Relaxed surfaces of LaCu4P3 (P4/nmm)

Miller indices refer to the conventional cell with roughly a = 5.8 Å, c = 7.4 Å. A slab's termination, or an adsorbate's site, needn't be the most stable one. Unless it was free, the lattice is the bulk crystal's, which may come from another functional.

A (112) slab (32 Cu, 8 La and 24 P atoms), relaxed in r2SCAN with the first 28 atoms held:
64
Lattice="8.2015 0 0 0 10.9868 0 0 0 25.709" pbc="T T F"
Cu 4.101 8.275 10.943
P 2.05 2.563 10.978
P 6.151 2.563 10.978
Cu 0 7.996 11.192
P 0 5.622 11.328
La 0 0.151 11.353
La 4.101 0.394 11.627
P 4.101 5.91 11.652
Cu 4.101 3.536 11.789
Cu 0 3.256 12.037
P 2.05 8.969 12.002
P 6.151 8.969 12.002
Cu 1.863 6.605 12.432
Cu 6.338 6.605 12.432
Cu 1.863 1.865 13.277
Cu 6.338 1.865 13.277
Cu 0 5.214 13.672
P 2.05 10.488 13.707
P 6.151 10.488 13.707
Cu 4.101 4.935 13.92
P 4.101 2.56 14.057
La 4.101 8.076 14.082
P 0 2.849 14.381
La 0 8.32 14.355
Cu 0 0.474 14.517
P 2.05 5.908 14.731
P 6.151 5.908 14.731
Cu 4.101 0.195 14.766
P 2.058 5.459 7.974
P 6.143 5.459 7.974
Cu 0 6.487 8.02
Cu 4.101 6.492 8.026
Cu 2.045 7.735 8.398
Cu 6.157 7.735 8.398
Cu 0 0.026 8.597
P 4.101 8.809 8.585
Cu 4.101 0.115 8.686
La 4.101 3.485 8.809
La 0 3.537 8.947
P 0 8.739 8.864
P 2.053 1.132 9.137
P 6.149 1.132 9.137
Cu 2.172 9.778 9.685
Cu 6.03 9.778 9.685
Cu 2.194 5.619 10.248
Cu 6.007 5.619 10.248
Cu 2.194 2.852 15.461
Cu 6.007 2.852 15.461
Cu 2.172 9.68 16.024
Cu 6.03 9.68 16.024
P 2.053 7.339 16.572
P 6.149 7.339 16.572
La 0 4.934 16.762
P 0 10.718 16.845
La 4.101 4.986 16.9
Cu 4.101 8.355 17.023
Cu 0 8.445 17.112
P 4.101 10.648 17.124
Cu 2.045 0.735 17.311
Cu 6.157 0.735 17.311
Cu 0 1.984 17.689
Cu 4.101 1.979 17.683
P 2.058 3.012 17.735
P 6.143 3.012 17.735

A (102) slab (32 Cu, 8 La and 24 P atoms), relaxed in r2SCAN:
64
Lattice="5.7994 0 0 0 13.7104 0 0 0 27.6235" pbc="T T F"
P 1.45 10.332 7.839
P 1.45 0.529 8.327
La 1.45 7.578 8.462
Cu 0.262 12.202 8.466
Cu 2.637 12.202 8.466
P 1.45 4.471 8.894
Cu 0.242 2.424 8.953
Cu 2.658 2.424 8.953
P 4.35 7.979 9.242
Cu 3.079 9.959 9.48
Cu 5.62 9.959 9.48
La 4.35 5.048 9.87
P 4.35 11.944 9.968
Cu 0.044 0.199 10.221
Cu 2.855 0.199 10.221
P 4.35 2.032 10.43
P 1.45 5.688 10.876
Cu 3.012 7.588 11.173
Cu 5.687 7.588 11.173
P 1.45 9.431 11.351
La 1.45 2.722 11.687
Cu 0.067 11.332 11.745
Cu 2.833 11.332 11.745
P 1.45 13.314 12.106
P 4.35 3.256 12.442
Cu 2.989 5.259 12.682
Cu 5.71 5.259 12.682
La 4.35 0.165 12.98
P 4.35 7.146 13.147
Cu 0.112 9.016 13.248
Cu 2.787 9.016 13.248
P 4.35 10.867 13.559
P 1.45 0.827 14.064
Cu 3.012 2.678 14.376
Cu 5.687 2.678 14.376
P 1.45 4.548 14.477
La 1.45 11.529 14.644
Cu 0.09 6.435 14.941
Cu 2.81 6.435 14.941
P 1.45 8.439 15.182
P 4.35 12.09 15.518
Cu 2.966 0.362 15.878
Cu 5.733 0.362 15.878
La 4.35 8.972 15.937
P 4.35 2.264 16.273
Cu 0.113 4.106 16.451
Cu 2.787 4.106 16.451
P 4.35 6.006 16.748
P 1.45 9.663 17.194
Cu 2.944 11.495 17.402
Cu 5.755 11.495 17.402
P 1.45 13.46 17.656
La 1.45 6.647 17.754
Cu 0.18 1.735 18.144
Cu 2.72 1.735 18.144
P 1.45 3.715 18.382
P 4.35 7.224 18.729
Cu 3.142 9.27 18.67
Cu 5.557 9.27 18.67
La 4.35 4.116 19.162
Cu 3.162 13.202 19.158
Cu 5.537 13.202 19.158
P 4.35 11.165 19.296
P 4.35 1.362 19.784

A (113) slab (40 Cu, 10 La and 30 P atoms), relaxed in r2SCAN with the first 30 atoms held:
80
Lattice="8.2015 0 0 4.1008 14.3105 0 0 0 26.2463" pbc="T T F"
P 4.101 11.001 11.215
Cu 8.202 13.136 11.161
La 4.101 1.878 11.918
P 2.05 4.318 12.01
P 6.151 4.318 12.01
Cu 6.338 6.72 12.039
Cu 10.065 6.72 12.039
Cu 6.338 11.534 12.113
Cu 10.065 11.534 12.113
P 6.151 13.937 12.142
P 10.252 13.937 12.142
La 8.202 2.065 12.233
P 4.101 7.254 12.937
Cu 8.202 5.118 12.991
Cu 8.202 9.932 13.064
Cu 4.101 4.797 13.182
P 8.202 7.475 13.31
Cu 4.101 9.611 13.256
La 4.101 12.664 14.013
P 2.05 0.792 14.105
P 6.151 0.792 14.105
Cu 2.237 3.195 14.134
Cu 5.964 3.195 14.134
Cu 5.964 8.009 14.207
Cu 10.439 8.009 14.207
P 6.151 10.411 14.237
P 10.252 10.411 14.237
La 8.202 12.851 14.328
P 8.202 3.728 15.031
Cu 4.101 1.593 15.086
P 6.189 11.174 7.802
P 10.213 11.174 7.802
La 8.201 9.198 8.124
Cu 8.201 12.225 8.153
Cu 6.071 13.327 8.477
Cu 10.331 13.327 8.477
Cu 4.1 11.768 8.609
P 8.201 0.113 8.749
P 4.1 0.009 9.051
Cu 4.1 2.287 9.16
Cu 8.201 2.343 9.291
P 2.053 3.262 9.86
P 6.147 3.261 9.86
La 8.201 5.534 9.947
P 6.177 7.753 9.884
P 10.226 7.753 9.884
Cu 5.855 10.169 9.862
Cu 10.547 10.169 9.862
Cu 1.928 0.878 10.023
Cu 6.273 0.878 10.024
La 4.1 5.604 10.095
Cu 4.1 8.592 10.844
P 8.202 10.76 10.902
Cu 4.101 13.4 10.881
Cu 8.201 8.371 11.093
Cu 4.101 6.358 15.154
P 4.101 3.969 15.344
Cu 8.202 1.329 15.365
Cu 8.202 6.137 15.402
La 8.202 9.125 16.151
Cu 6.03 13.851 16.223
Cu 10.374 13.851 16.223
La 4.102 9.195 16.3
Cu 1.755 4.56 16.384
Cu 6.448 4.56 16.384
P 2.077 6.976 16.362
P 6.125 6.976 16.362
P 6.155 11.468 16.386
P 10.249 11.467 16.386
Cu 4.101 12.386 16.955
Cu 8.202 12.442 17.087
P 4.101 0.409 17.195
P 8.202 0.306 17.497
Cu 8.202 2.961 17.638
Cu 1.971 1.402 17.769
Cu 6.232 1.402 17.769
Cu 4.101 2.503 18.093
La 4.101 5.531 18.123
P 2.089 3.555 18.444
P 6.113 3.555 18.444

A (103) slab (40 Cu, 10 La and 30 P atoms), relaxed in r2SCAN:
80
Lattice="5.7994 0 0 0 18.8716 0 0 0 28.1376" pbc="T T F"
P 1.45 14.965 7.852
La 1.45 12.114 8.153
Cu 0.27 16.734 8.756
Cu 2.63 16.734 8.756
P 4.35 12.466 8.931
P 1.45 18.775 8.932
Cu 3.077 14.367 9.421
Cu 5.622 14.367 9.421
Cu 0.245 1.71 9.839
Cu 2.654 1.71 9.839
P 1.45 3.754 10.101
P 1.45 9.856 10.07
La 1.45 6.944 10.247
P 4.35 16.24 10.188
Cu 3.057 11.495 10.649
Cu 5.642 11.495 10.649
Cu 0.027 18.171 10.733
Cu 2.873 18.171 10.733
P 4.35 7.178 11.039
P 1.45 13.501 11.147
P 4.35 1.075 11.231
La 4.35 4.162 11.187
Cu 3.058 9.111 11.667
Cu 5.641 9.111 11.667
Cu 0.085 15.33 11.849
Cu 2.814 15.33 11.849
P 1.45 4.635 12.247
P 4.35 10.931 12.547
P 1.45 17.248 12.479
La 1.45 1.55 12.589
Cu 3.042 6.484 12.896
Cu 5.657 6.484 12.896
Cu 0.099 12.76 12.906
Cu 2.801 12.76 12.906
P 4.35 1.963 13.41
P 1.45 8.188 13.397
La 4.35 17.666 13.442
P 4.35 14.574 13.532
Cu 2.962 3.921 13.989
Cu 5.737 3.921 13.989
Cu 0.062 9.921 14.149
Cu 2.837 9.921 14.149
P 1.45 18.14 14.605
P 4.35 5.655 14.74
P 1.45 11.879 14.727
La 1.45 15.048 14.695
Cu 2.999 1.082 15.231
Cu 5.7 1.082 15.231
Cu 0.142 7.358 15.242
Cu 2.758 7.358 15.242
La 4.35 12.292 15.549
P 1.45 2.912 15.591
P 4.35 15.466 15.658
P 4.35 9.208 15.89
Cu 2.985 17.384 16.288
Cu 5.714 17.384 16.288
Cu 0.158 4.731 16.47
Cu 2.741 4.731 16.47
P 1.45 12.768 16.907
P 4.35 0.341 16.99
La 1.45 9.681 16.95
P 1.45 6.664 17.099
Cu 2.927 14.543 17.404
Cu 5.772 14.543 17.404
Cu 0.158 2.348 17.488
Cu 2.742 2.348 17.488
La 4.35 6.898 17.891
P 1.45 16.474 17.949
P 4.35 10.088 18.037
P 4.35 3.986 18.068
Cu 3.145 12.133 18.299
Cu 5.554 12.133 18.299
Cu 0.177 18.347 18.717
Cu 2.722 18.347 18.717
P 1.45 1.376 19.206
P 4.35 13.939 19.206
Cu 3.17 15.98 19.381
Cu 5.529 15.98 19.381
La 4.35 1.728 19.985
P 4.35 17.749 20.285
